Relaxed structures: In0.3125Ga0.6875As0.9375P0.0625/In0.25Al0.75P on In0.25Al0.75P(001)

Each layer is strained to the substrate's lattice, and an alloy is one quasirandom cell.

Bulk In0.3125Ga0.6875As0.9375P0.0625, strained in its (001) plane (15 As, 11 Ga, 5 In and 1 P atoms), relaxed in r2SCAN+rVV10:
32
Lattice="7.8758 0 0 0 7.8758 0 0 0 11.9441" pbc="T T T"
In 3.954 0.045 0.749
In 3.951 3.9 0.741
In 7.86 0.028 0.764
Ga 7.864 3.903 0.754
As 1.884 3.838 2.26
As 5.985 3.947 2.347
As 1.978 0.095 2.365
As 5.898 7.859 2.451
Ga 1.956 1.993 3.806
Ga 5.919 1.988 3.815
In 2.001 5.878 3.839
Ga 5.879 5.882 3.871
As 3.922 1.989 5.235
As 0.016 1.974 5.251
P 4.023 5.894 5.344
As 7.796 5.902 5.356
Ga 0.006 0.031 6.713
Ga 0.007 3.907 6.719
Ga 3.937 3.954 6.686
Ga 3.936 7.865 6.68
As 5.913 0.094 8.102
As 5.904 3.85 8.087
As 1.975 3.945 8.154
As 1.96 7.868 8.17
Ga 1.953 1.982 9.61
Ga 5.921 1.986 9.601
Ga 1.942 5.891 9.629
In 5.932 5.899 9.63
As 3.952 1.969 10.982
As 7.856 2.051 11.083
As 3.842 5.914 11.104
As 0.09 5.815 11.207

A superlattice of the two layers (17 Al, 22 As, 15 Ga, 16 In and 26 P atoms), relaxed in r2SCAN:
96
Lattice="7.8758 0 0 0 7.8758 0 0 0 34.5877" pbc="T T T"
In 4.009 0.02 0.81
In 7.799 0.002 0.828
Ga 7.79 3.928 0.834
In 3.993 3.923 0.865
As 1.859 3.865 2.281
As 1.975 0.079 2.358
As 5.987 3.952 2.49
As 5.893 7.858 2.566
Ga 1.947 1.991 3.801
Ga 5.914 1.984 3.911
In 1.993 5.888 3.876
Ga 5.874 5.889 3.974
As 0.034 1.972 5.292
As 3.892 1.989 5.274
P 4.001 5.898 5.401
As 7.808 5.907 5.415
Ga 3.922 3.951 6.727
Ga 3.92 7.871 6.722
Ga 0.012 0.037 6.753
Ga 0.012 3.905 6.758
As 5.91 0.099 8.124
As 5.9 3.85 8.114
As 1.97 3.944 8.193
As 1.955 7.871 8.205
Ga 1.949 1.98 9.632
Ga 5.923 1.984 9.623
Ga 1.939 5.897 9.647
In 5.933 5.905 9.652
As 3.947 1.956 10.988
As 7.862 2.049 11.101
As 3.836 5.933 11.111
As 0.096 5.821 11.224
In 0.005 0.03 12.728
In 3.937 0.05 12.715
Ga 0.005 3.904 12.702
In 3.935 3.902 12.653
As 1.904 3.832 14.207
As 5.969 3.946 14.229
As 1.979 0.104 14.36
As 5.901 7.86 14.377
Ga 5.905 2.008 15.7
Ga 1.982 2.016 15.794
In 2.028 5.86 15.799
Ga 5.87 5.862 15.752
As 7.847 2.08 17.14
As 3.982 1.996 17.2
As 7.766 5.798 17.223
P 4.073 5.887 17.281
Al 4.012 7.853 18.613
In 7.815 0.024 18.675
Al 7.817 3.918 18.705
Al 4.004 3.964 18.651
P 1.982 3.94 19.883
P 2.09 7.869 19.945
P 5.896 3.915 20.115
P 5.793 0.015 20.176
In 2.002 1.981 21.462
Al 5.883 1.975 21.511
In 1.989 5.89 21.467
Al 5.893 5.894 21.455
P 7.795 1.965 22.909
P 4.054 5.896 22.908
P 7.769 5.907 22.88
P 4.03 1.973 22.957
Al 3.98 3.954 24.232
Al 7.832 3.95 24.223
Al 3.983 7.853 24.237
Al 7.835 7.859 24.226
P 1.979 4.034 25.475
P 1.972 7.776 25.494
P 5.895 3.935 25.605
P 5.91 7.874 25.624
In 1.999 1.976 26.939
Al 5.889 1.977 26.942
Al 1.993 5.894 26.926
Al 5.892 5.894 26.937
P 7.873 5.81 28.211
P 7.771 2.06 28.309
P 3.953 5.916 28.318
P 4.055 1.955 28.416
Al 3.983 3.957 29.684
Al 7.831 3.961 29.668
In 7.827 7.846 29.688
Al 3.992 7.852 29.734
P 1.96 3.94 30.9
P 2.05 7.872 31.042
P 5.913 3.966 31.091
P 5.835 7.853 31.232
In 1.948 2.015 32.517
Al 5.91 2.012 32.471
In 1.954 5.859 32.521
Al 5.907 5.866 32.528
P 4.055 1.998 33.872
P 4.035 5.883 33.914
P 7.74 2.068 33.958
P 7.764 5.802 33.983
